Relaxed structures from a DFT study of the Σ99 (557)[1-10] symmetric tilt grain boundary in diamond-cubic Ge

They can include metastable forms and reference structures, such as a clean host or a free molecule. Learned potentials proposed many of the starting structures, and made any amorphous part.

One form of the boundary (Ge116), relaxed in r2SCAN:
116
Lattice="4.014 0 0 2.007 19.9694 0 0 0 33.7661" pbc="T T T"
Ge 2.007 13.491 0.077
Ge 2.007 4.233 0.521
Ge 4.014 10.1 0.505
Ge 2.007 6.677 0.764
Ge 4.014 0.735 1.242
Ge 4.014 3.157 1.406
Ge 4.014 17.364 1.893
Ge 4.014 19.805 2.347
Ge 2.007 13.899 2.588
Ge 2.007 16.366 2.932
Ge 4.014 10.48 2.963
Ge 2.007 7.077 3.14
Ge 4.014 12.857 3.625
Ge 4.014 3.589 3.744
Ge 4.014 5.994 3.94
Ge 2.007 9.401 3.874
Ge 2.007 0.369 4.798
Ge 2.007 2.881 4.962
Ge 2.007 16.778 5.403
Ge 2.007 19.375 5.861
Ge 4.014 13.064 6.177
Ge 4.014 5.984 6.314
Ge 2.007 9.466 6.342
Ge 4.014 15.637 6.372
Ge 2.007 4.633 6.778
Ge 2.007 11.84 7.149
Ge 4.014 8.264 7.173
Ge 4.014 0.218 8.291
Ge 4.014 16.464 8.685
Ge 2.007 3.971 9.104
Ge 2.007 17.863 9.143
Ge 2.007 1.435 9.252
Ge 4.014 7.67 9.563
Ge 2.007 11.269 9.706
Ge 4.014 5.142 10.023
Ge 2.007 8.778 10.47
Ge 4.014 14.778 10.582
Ge 4.014 12.265 10.748
Ge 2.007 17.908 11.542
Ge 2.007 1.353 11.766
Ge 2.007 15.503 11.793
Ge 4.014 18.972 12.403
Ge 4.014 4.862 12.461
Ge 4.014 2.42 12.764
Ge 2.007 8.327 12.924
Ge 4.014 11.743 13.238
Ge 2.007 5.893 13.456
Ge 4.014 9.335 13.902
Ge 2.007 15.077 14.143
Ge 2.007 12.652 14.329
Ge 4.014 18.587 14.789
Ge 4.014 16.146 15.037
Ge 4.014 2.053 15.231
Ge 2.007 19.633 15.728
Ge 2.007 5.474 15.931
Ge 2.007 3.031 16.295
Ge 4.014 8.887 16.374
Ge 2.007 12.238 16.736
Ge 4.014 6.478 16.96
Ge 2.007 9.869 17.388
Ge 4.014 15.736 17.404
Ge 4.014 13.292 17.647
Ge 2.007 19.235 18.125
Ge 2.007 16.813 18.289
Ge 2.007 2.606 18.776
Ge 2.007 0.164 19.23
Ge 4.014 6.071 19.471
Ge 4.014 3.604 19.815
Ge 2.007 9.49 19.846
Ge 4.014 12.892 20.024
Ge 2.007 7.112 20.508
Ge 2.007 16.38 20.627
Ge 4.014 10.568 20.757
Ge 2.007 13.976 20.823
Ge 4.014 19.6 21.681
Ge 4.014 17.088 21.845
Ge 4.014 3.191 22.286
Ge 4.014 0.594 22.744
Ge 2.007 6.905 23.06
Ge 4.014 10.503 23.225
Ge 2.007 13.985 23.197
Ge 2.007 4.332 23.255
Ge 4.014 15.337 23.661
Ge 4.014 8.129 24.032
Ge 2.007 11.706 24.056
Ge 2.007 19.751 25.174
Ge 2.007 3.505 25.568
Ge 4.014 2.106 26.026
Ge 4.014 15.999 25.987
Ge 4.014 18.535 26.135
Ge 2.007 12.299 26.446
Ge 4.014 8.7 26.589
Ge 2.007 14.828 26.906
Ge 4.014 11.191 27.353
Ge 2.007 5.191 27.465
Ge 2.007 7.704 27.631
Ge 4.014 2.061 28.425
Ge 4.014 18.616 28.649
Ge 4.014 4.466 28.676
Ge 2.007 0.998 29.286
Ge 2.007 15.108 29.344
Ge 2.007 17.549 29.647
Ge 4.014 11.642 29.807
Ge 2.007 8.226 30.121
Ge 4.014 14.077 30.339
Ge 2.007 10.634 30.785
Ge 4.014 4.892 31.026
Ge 4.014 7.317 31.212
Ge 2.007 1.383 31.672
Ge 2.007 3.824 31.92
Ge 2.007 17.916 32.114
Ge 4.014 0.337 32.611
Ge 4.014 14.496 32.814
Ge 4.014 16.938 33.178
Ge 2.007 11.083 33.257
Ge 4.014 7.732 33.619

One form of the boundary (Ge116), relaxed in r2SCAN:
116
Lattice="4.014 0 0 2.007 19.9694 0 0 0 34.3524" pbc="T T T"
Ge 2.007 14.337 0.369
Ge 4.014 8.442 0.804
Ge 4.014 10.868 0.959
Ge 2.007 5.094 1.381
Ge 4.014 1.588 1.94
Ge 2.007 7.529 1.934
Ge 4.014 4.026 2.268
Ge 4.014 18.159 2.3
Ge 2.007 14.744 2.75
Ge 2.007 0.57 2.962
Ge 2.007 17.134 3.264
Ge 4.014 11.269 3.357
Ge 4.014 13.682 3.609
Ge 2.007 7.968 4.462
Ge 4.014 4.388 4.649
Ge 2.007 10.534 4.615
Ge 4.014 6.813 5.373
Ge 2.007 0.865 5.473
Ge 2.007 3.366 5.651
Ge 2.007 17.33 5.713
Ge 4.014 13.727 6.002
Ge 2.007 12.34 6.516
Ge 2.007 19.735 6.482
Ge 4.014 16.155 6.551
Ge 2.007 4.582 7.767
Ge 4.014 6.057 7.767
Ge 2.007 12.34 9.018
Ge 4.014 16.155 8.982
Ge 2.007 19.735 9.052
Ge 4.014 13.727 9.531
Ge 2.007 17.33 9.82
Ge 2.007 3.366 9.883
Ge 2.007 0.865 10.06
Ge 4.014 6.813 10.16
Ge 4.014 4.388 10.885
Ge 2.007 10.534 10.918
Ge 2.007 7.968 11.071
Ge 4.014 13.682 11.925
Ge 4.014 11.269 12.177
Ge 2.007 17.134 12.269
Ge 2.007 0.57 12.572
Ge 2.007 14.744 12.784
Ge 4.014 18.159 13.233
Ge 4.014 4.026 13.266
Ge 4.014 1.588 13.594
Ge 2.007 7.529 13.599
Ge 2.007 5.094 14.152
Ge 4.014 10.868 14.574
Ge 4.014 8.442 14.73
Ge 2.007 14.337 15.165
Ge 2.007 11.923 15.548
Ge 4.014 17.745 15.689
Ge 4.014 1.19 16.046
Ge 4.014 15.312 16.147
Ge 2.007 4.657 16.562
Ge 2.007 18.78 16.664
Ge 2.007 2.225 17.021
Ge 4.014 8.046 17.161
Ge 4.014 5.632 17.545
Ge 2.007 11.528 17.98
Ge 2.007 9.102 18.135
Ge 4.014 14.875 18.557
Ge 4.014 12.44 19.11
Ge 2.007 18.381 19.116
Ge 2.007 15.944 19.444
Ge 2.007 1.81 19.477
Ge 4.014 5.225 19.926
Ge 4.014 19.399 20.138
Ge 4.014 2.835 20.441
Ge 2.007 8.7 20.533
Ge 2.007 6.287 20.785
Ge 4.014 12.001 21.638
Ge 4.014 9.436 21.792
Ge 2.007 15.582 21.825
Ge 2.007 13.156 22.55
Ge 4.014 19.104 22.65
Ge 4.014 16.603 22.827
Ge 4.014 2.639 22.889
Ge 2.007 6.242 23.178
Ge 4.014 0.235 23.658
Ge 2.007 3.814 23.727
Ge 4.014 7.63 23.692
Ge 2.007 13.912 24.943
Ge 4.014 15.387 24.943
Ge 4.014 0.235 26.228
Ge 2.007 3.814 26.159
Ge 4.014 7.63 26.194
Ge 2.007 6.242 26.707
Ge 4.014 2.639 26.997
Ge 4.014 16.603 27.059
Ge 4.014 19.104 27.236
Ge 2.007 13.156 27.336
Ge 4.014 9.436 28.094
Ge 2.007 15.582 28.061
Ge 4.014 12.001 28.248
Ge 2.007 6.287 29.101
Ge 4.014 2.835 29.445
Ge 2.007 8.7 29.353
Ge 4.014 19.399 29.748
Ge 4.014 5.225 29.96
Ge 2.007 1.81 30.409
Ge 2.007 15.944 30.442
Ge 4.014 12.44 30.776
Ge 2.007 18.381 30.77
Ge 4.014 14.875 31.328
Ge 2.007 9.102 31.75
Ge 2.007 11.528 31.906
Ge 4.014 5.632 32.341
Ge 4.014 8.046 32.724
Ge 2.007 2.225 32.865
Ge 2.007 18.78 33.222
Ge 2.007 4.657 33.324
Ge 4.014 15.312 33.739
Ge 4.014 1.19 33.84
Ge 4.014 17.745 34.197
Ge 2.007 11.923 34.338

The cleaved cell (Ge232, net moment 0.7 μB), relaxed in r2SCAN with forces of up to 0.17 eV/Å left:
232
Lattice="8.028 0 0 2.007 19.9694 0 0 0 46.6174" pbc="T T F"
Ge 3.023 10.704 6.63
Ge 7.031 10.862 6.754
Ge 3.017 5.818 7.211
Ge 7.039 5.79 7.202
Ge 5.765 16.416 7.174
Ge 8.319 16.419 7.166
Ge 1.003 7.275 7.464
Ge 5.044 7.263 7.458
Ge 1.001 9.668 7.639
Ge 5.044 9.661 7.648
Ge 5.036 14.18 8.035
Ge 9.04 14.175 8.035
Ge 3.024 12.707 8.115
Ge 7.034 12.75 8.415
Ge 5.015 1.865 8.696
Ge 1.014 1.997 8.659
Ge 5.019 18.216 8.783
Ge 9.035 18.212 8.794
Ge 3.014 19.567 9.387
Ge 3.021 5.158 9.623
Ge 7.017 5.156 9.621
Ge 1.731 15.983 9.556
Ge 4.312 15.99 9.558
Ge 7.027 19.458 9.589
Ge 3.026 2.702 10.05
Ge 7.02 2.698 10.029
Ge 1.01 8.657 10.05
Ge 5.022 8.667 10.054
Ge 1.004 6.206 10.694
Ge 5.022 6.22 10.701
Ge 3.011 12.179 10.664
Ge 7.026 12.157 10.844
Ge 3.014 9.689 11.064
Ge 7.032 9.658 11.098
Ge 5.002 15.487 11.816
Ge 9.059 15.488 11.815
Ge 4.992 13.042 11.89
Ge 9.061 13.044 11.89
Ge 3.021 18.973 11.918
Ge 7.035 18.996 12.029
Ge 3.015 2.427 12.504
Ge 7.03 2.422 12.476
Ge 7.031 16.609 12.582
Ge 3.017 16.61 12.734
Ge 2.998 0.002 13.009
Ge 7.057 0.002 13.006
Ge 1.007 5.811 13.121
Ge 5.026 5.813 13.124
Ge 7.034 9.241 13.527
Ge 3.018 9.26 13.498
Ge 0.996 3.375 13.559
Ge 5.036 3.375 13.558
Ge 3.016 6.85 14.1
Ge 7.032 6.833 14.127
Ge 5.011 12.656 14.3
Ge 9.052 12.66 14.301
Ge 5.024 10.208 14.544
Ge 9.044 10.211 14.544
Ge 7.034 16.152 15.006
Ge 3.022 16.161 15.116
Ge 3.019 13.704 15.302
Ge 7.031 13.704 15.259
Ge 5.021 19.549 15.458
Ge 9.049 19.543 15.455
Ge 0.989 2.986 16.001
Ge 5.047 2.989 15.999
Ge 5.045 17.157 16.065
Ge 9.025 17.152 16.064
Ge 1.01 0.555 16.492
Ge 5.031 0.555 16.475
Ge 3.017 6.437 16.54
Ge 7.032 6.429 16.57
Ge 3.019 3.991 16.931
Ge 1.014 9.815 16.932
Ge 5.026 9.814 16.932
Ge 7.033 4.003 17.059
Ge 1.016 7.439 17.561
Ge 5.022 7.437 17.561
Ge 3.02 13.294 17.704
Ge 7.033 13.308 17.672
Ge 3.02 10.85 17.848
Ge 7.033 10.866 17.832
Ge 5.038 16.723 18.504
Ge 9.032 16.721 18.504
Ge 5.03 14.274 18.74
Ge 9.038 14.272 18.739
Ge 1.019 0.125 18.934
Ge 5.027 0.124 18.925
Ge 3.02 3.598 19.342
Ge 7.035 3.603 19.524
Ge 3.021 17.684 19.567
Ge 7.036 17.687 19.588
Ge 3.025 1.159 19.889
Ge 7.036 1.152 19.89
Ge 1.022 7.073 20.01
Ge 5.018 7.07 20.01
Ge 3.025 10.423 20.193
Ge 7.035 10.449 20.179
Ge 1.068 4.652 20.404
Ge 4.975 4.651 20.403
Ge 7.033 8.119 20.941
Ge 3.022 8.101 20.998
Ge 5.022 11.368 21.201
Ge 9.051 11.355 21.198
Ge 5.027 13.826 21.158
Ge 9.042 13.806 21.152
Ge 3.007 17.241 22.077
Ge 7.05 17.237 22.091
Ge 3.027 0.671 22.317
Ge 7.038 0.845 22.321
Ge 3.011 14.725 22.271
Ge 7.045 14.716 22.277
Ge 1.734 4.252 22.727
Ge 4.313 4.252 22.728
Ge 5.027 18.274 23.09
Ge 9.044 18.372 23.091
Ge 1.082 1.888 23.173
Ge 4.97 1.891 23.173
Ge 7.033 8.859 23.303
Ge 1.036 10.202 23.342
Ge 5.003 10.202 23.339
Ge 3.02 8.745 23.411
Ge 3.018 13.543 24.48
Ge 7.031 13.528 24.48
Ge 1.02 5.682 24.641
Ge 5.019 5.682 24.643
Ge 5.018 12.109 24.783
Ge 9.045 12.112 24.786
Ge 7.032 7.1 24.94
Ge 3.019 7.029 25.213
Ge 0.967 1.745 25.59
Ge 5.082 1.745 25.587
Ge 9.042 18.208 25.659
Ge 5.025 18.334 25.664
Ge 5.757 3.992 26.224
Ge 8.31 3.992 26.221
Ge 7.037 0.559 26.416
Ge 3.025 0.744 26.445
Ge 3.038 14.796 26.62
Ge 7.022 14.791 26.614
Ge 3.038 17.253 26.704
Ge 7.012 17.25 26.694
Ge 5.028 11.533 27.151
Ge 9.042 11.553 27.155
Ge 7.035 7.898 27.438
Ge 3.017 7.917 27.572
Ge 5.031 13.897 27.746
Ge 9.043 13.93 27.736
Ge 3.019 10.388 27.978
Ge 7.04 10.371 27.951
Ge 0.954 4.557 28.469
Ge 5.081 4.562 28.473
Ge 0.988 7.003 28.653
Ge 5.05 7.01 28.656
Ge 7.037 1.11 28.832
Ge 3.03 1.093 28.861
Ge 3.018 17.672 29.201
Ge 7.03 17.665 29.19
Ge 3.018 3.515 29.292
Ge 7.032 3.51 29.506
Ge 1.008 0.101 29.803
Ge 5.046 0.088 29.812
Ge 5.024 14.278 30.109
Ge 9.04 14.282 30.106
Ge 5.022 16.707 30.28
Ge 9.032 16.712 30.275
Ge 3.016 10.778 30.443
Ge 7.035 10.779 30.431
Ge 3.017 13.182 31.002
Ge 7.033 13.191 31.008
Ge 0.991 7.422 31.093
Ge 5.03 7.424 31.1
Ge 1.01 9.84 31.526
Ge 5.032 9.846 31.521
Ge 3.009 3.951 31.719
Ge 7.023 3.933 31.879
Ge 3.011 6.385 32.074
Ge 7.029 6.381 32.115
Ge 1.015 0.54 32.224
Ge 5.039 0.521 32.241
Ge 5.013 17.095 32.698
Ge 9.023 17.104 32.69
Ge 4.988 2.934 32.782
Ge 1.035 2.954 32.795
Ge 5.022 19.487 33.184
Ge 9.065 19.492 33.223
Ge 3.007 13.581 33.413
Ge 7.032 13.598 33.43
Ge 2.989 16.009 33.622
Ge 7.017 16.038 33.671
Ge 5.028 10.3 33.965
Ge 9.035 10.288 33.974
Ge 3.008 6.792 34.513
Ge 7.017 6.792 34.541
Ge 5.017 12.71 34.567
Ge 9.032 12.695 34.573
Ge 3.031 9.214 34.913
Ge 7.027 9.215 34.928
Ge 4.999 3.317 35.216
Ge 1.024 3.381 35.233
Ge 5.012 5.793 35.576
Ge 1.012 5.853 35.635
Ge 5.058 19.904 35.573
Ge 9.131 19.909 35.632
Ge 2.946 16.379 36.012
Ge 7.042 16.442 36.074
Ge 3.01 2.297 36.235
Ge 7.046 2.327 36.202
Ge 3.121 18.754 36.543
Ge 7.084 18.886 36.474
Ge 5.016 13.01 37.05
Ge 9.017 13.07 37.03
Ge 4.966 15.585 37.182
Ge 2.994 9.629 37.377
Ge 7.002 9.629 37.389
Ge 9.003 15.614 37.35
Ge 0.981 8.231 37.878
Ge 4.989 8.233 37.887
Ge 4.957 5.776 38.104
Ge 0.941 5.807 38.205
Ge 2.967 12.038 38.353
Ge 7.027 12.036 38.365
Ge 2.743 2.462 38.705
Ge 7.011 2.487 38.661
Ge 4.71 17.599 38.785
Ge 4.873 1.195 38.959
Ge 6.959 18.712 38.95
Ge 2.602 18.865 39.025
Ge 2.98 4.908 39.416
Ge 6.935 4.926 39.439
Ge 8.887 17.058 39.577
Ge 0.845 1.269 39.988

The cleaved cell (Ge232, net moment 0.6 μB), relaxed in r2SCAN with forces of up to 0.25 eV/Å left:
232
Lattice="8.028 0 0 2.007 19.9694 0 0 0 46.6174" pbc="T T F"
Ge 9.019 18.366 6.36
Ge 4.935 1.68 6.918
Ge 0.975 1.855 6.906
Ge 4.332 15.761 7.154
Ge 4.919 18.1 7.37
Ge 1.942 16.508 7.605
Ge 7.068 19.243 7.711
Ge 2.908 19.44 7.65
Ge 5.004 8.59 7.88
Ge 2.984 2.463 8.241
Ge 6.955 2.462 8.161
Ge 3.046 4.88 8.484
Ge 6.926 4.87 8.464
Ge 3.029 12.122 8.487
Ge 7.049 12.13 8.515
Ge 4.994 6.301 8.945
Ge 0.985 8.565 8.889
Ge 0.973 6.08 9.015
Ge 3.137 9.689 9.21
Ge 6.87 9.697 9.203
Ge 9.081 15.434 9.643
Ge 4.966 15.457 9.59
Ge 5.035 12.979 9.88
Ge 9.073 12.961 9.885
Ge 3.034 18.912 10.132
Ge 7.047 18.906 10.15
Ge 7.028 16.476 10.573
Ge 7.024 2.388 10.697
Ge 3.032 16.498 10.743
Ge 3.015 2.376 10.766
Ge 5.036 19.878 11.186
Ge 9.052 19.892 11.179
Ge 5.019 5.759 11.396
Ge 1.005 5.73 11.49
Ge 3.003 9.205 11.662
Ge 7.056 9.2 11.659
Ge 0.99 3.287 11.81
Ge 5.037 3.321 11.793
Ge 3.018 6.823 12.35
Ge 5.027 12.663 12.304
Ge 9.045 12.672 12.313
Ge 7.019 6.814 12.359
Ge 5.03 10.213 12.644
Ge 9.042 10.222 12.663
Ge 7.024 16.086 13.02
Ge 3.019 16.095 13.143
Ge 3.026 13.653 13.389
Ge 7.034 13.658 13.37
Ge 5.033 19.496 13.626
Ge 9.044 19.492 13.622
Ge 5.046 17.082 14.144
Ge 9.018 17.076 14.134
Ge 0.982 2.908 14.239
Ge 5.048 2.921 14.225
Ge 1.013 0.476 14.672
Ge 5.035 0.49 14.667
Ge 3.02 6.376 14.77
Ge 7.028 6.375 14.789
Ge 5.028 9.786 15.047
Ge 3.015 3.931 15.137
Ge 1.012 9.792 15.054
Ge 7.029 3.948 15.271
Ge 1.013 7.417 15.733
Ge 5.021 7.416 15.742
Ge 3.024 13.259 15.797
Ge 7.033 13.273 15.78
Ge 3.023 10.819 15.972
Ge 7.032 10.835 15.962
Ge 5.038 16.665 16.601
Ge 9.029 16.663 16.594
Ge 5.031 14.223 16.866
Ge 9.042 14.22 16.861
Ge 1.017 0.058 17.108
Ge 5.029 0.061 17.106
Ge 3.019 3.533 17.537
Ge 7.034 3.541 17.724
Ge 3.019 17.614 17.692
Ge 7.036 17.62 17.714
Ge 3.023 1.093 18.067
Ge 7.037 1.088 18.071
Ge 1.022 7.031 18.178
Ge 5.018 7.027 18.185
Ge 3.03 10.382 18.321
Ge 7.031 10.406 18.311
Ge 1.067 4.606 18.578
Ge 4.973 4.603 18.578
Ge 7.034 8.084 19.096
Ge 3.022 8.068 19.151
Ge 5.022 11.327 19.337
Ge 9.052 11.313 19.324
Ge 5.026 13.784 19.286
Ge 9.044 13.764 19.277
Ge 3.005 17.181 20.217
Ge 7.051 17.178 20.227
Ge 3.011 14.674 20.41
Ge 7.046 14.666 20.412
Ge 3.026 0.604 20.491
Ge 7.039 0.777 20.497
Ge 1.735 4.19 20.893
Ge 4.311 4.19 20.895
Ge 5.028 18.205 21.247
Ge 1.082 1.823 21.342
Ge 4.969 1.825 21.341
Ge 9.042 18.303 21.252
Ge 7.034 8.826 21.452
Ge 1.036 10.172 21.478
Ge 5.004 10.171 21.482
Ge 3.021 8.714 21.557
Ge 3.017 13.513 22.626
Ge 7.031 13.501 22.627
Ge 1.022 5.633 22.788
Ge 5.019 5.633 22.792
Ge 5.018 12.083 22.923
Ge 9.043 12.085 22.923
Ge 7.035 7.052 23.07
Ge 3.02 6.99 23.346
Ge 0.969 1.685 23.758
Ge 5.085 1.683 23.756
Ge 9.041 18.147 23.834
Ge 5.029 18.275 23.835
Ge 5.763 3.935 24.364
Ge 8.314 3.937 24.361
Ge 7.04 0.498 24.589
Ge 3.028 0.683 24.613
Ge 3.038 14.75 24.776
Ge 7.021 14.749 24.777
Ge 3.04 17.202 24.881
Ge 7.015 17.202 24.891
Ge 5.027 11.5 25.284
Ge 9.041 11.516 25.285
Ge 7.037 7.851 25.552
Ge 3.019 7.882 25.694
Ge 5.029 13.859 25.906
Ge 9.044 13.889 25.892
Ge 7.036 10.33 26.063
Ge 3.017 10.36 26.105
Ge 0.961 4.501 26.602
Ge 5.086 4.503 26.606
Ge 5.05 6.952 26.75
Ge 0.99 6.949 26.751
Ge 3.028 1.023 27.032
Ge 7.037 1.044 27.012
Ge 3.023 3.448 27.415
Ge 3.021 17.613 27.385
Ge 7.033 17.61 27.41
Ge 7.041 3.451 27.638
Ge 1.01 0.033 27.987
Ge 5.043 0.032 28.004
Ge 5.024 14.243 28.277
Ge 9.04 14.244 28.269
Ge 7.031 10.738 28.534
Ge 5.014 16.67 28.499
Ge 9.051 16.669 28.49
Ge 3.015 10.757 28.568
Ge 7.032 13.148 29.145
Ge 0.997 7.365 29.174
Ge 5.036 7.363 29.173
Ge 3.016 13.168 29.173
Ge 1.004 9.785 29.588
Ge 5.027 9.782 29.583
Ge 3.021 3.887 29.835
Ge 7.036 3.875 30.003
Ge 3.015 6.324 30.128
Ge 7.031 6.325 30.175
Ge 1.022 0.469 30.417
Ge 5.035 0.465 30.439
Ge 1.047 2.879 30.901
Ge 4.999 2.879 30.905
Ge 5.004 17.063 30.944
Ge 9.059 17.065 30.932
Ge 5.026 19.463 31.449
Ge 9.061 19.464 31.444
Ge 3.012 13.578 31.604
Ge 7.033 13.557 31.573
Ge 7.033 16.011 31.836
Ge 5.022 10.189 32.008
Ge 9.031 10.196 32.014
Ge 3.012 16.019 31.977
Ge 3.01 6.72 32.543
Ge 7.026 6.729 32.579
Ge 5.022 12.582 32.601
Ge 9.035 12.586 32.617
Ge 3.011 9.131 32.923
Ge 7.026 9.141 32.947
Ge 1.043 3.313 33.325
Ge 5.017 3.312 33.319
Ge 1.012 5.759 33.595
Ge 5.011 5.752 33.584
Ge 5.03 19.883 33.879
Ge 9.073 19.897 33.875
Ge 7.042 16.399 34.25
Ge 7.039 2.353 34.339
Ge 3.045 2.331 34.402
Ge 2.994 16.443 34.449
Ge 7.051 18.827 34.767
Ge 3.044 18.863 34.914
Ge 5.014 12.962 35.052
Ge 9.024 12.984 35.073
Ge 2.997 9.538 35.315
Ge 7.004 9.559 35.337
Ge 5.056 15.417 35.325
Ge 8.978 15.434 35.42
Ge 0.984 6.186 36.009
Ge 4.997 6.157 36.001
Ge 3.003 11.888 35.98
Ge 7.017 11.91 36.002
Ge 0.986 8.642 36.4
Ge 4.997 8.617 36.392
Ge 7.106 2.82 36.809
Ge 2.769 2.846 36.883
Ge 2.981 5.316 37.136
Ge 7.005 5.294 37.112
Ge 4.923 1.83 37.164
Ge 7.063 19.367 37.214
Ge 2.757 19.389 37.378
Ge 5.757 16.022 37.643
Ge 8.284 16.147 37.698
Ge 4.921 18.318 37.692
Ge 0.911 1.805 38.219
Ge 3.002 11.381 38.411
Ge 7.006 11.402 38.436
Ge 5.005 9.966 38.642
Ge 9.018 9.981 38.647
Ge 8.866 18.389 38.691
Ge 0.986 7.627 39.049
Ge 5.003 7.616 39.049
Ge 8.78 14.163 39.025
Ge 5.021 14.164 39.066
Ge 2.99 6.247 39.49
Ge 7.011 6.235 39.467
Ge 2.883 13.349 39.937
Ge 6.916 13.121 40.258
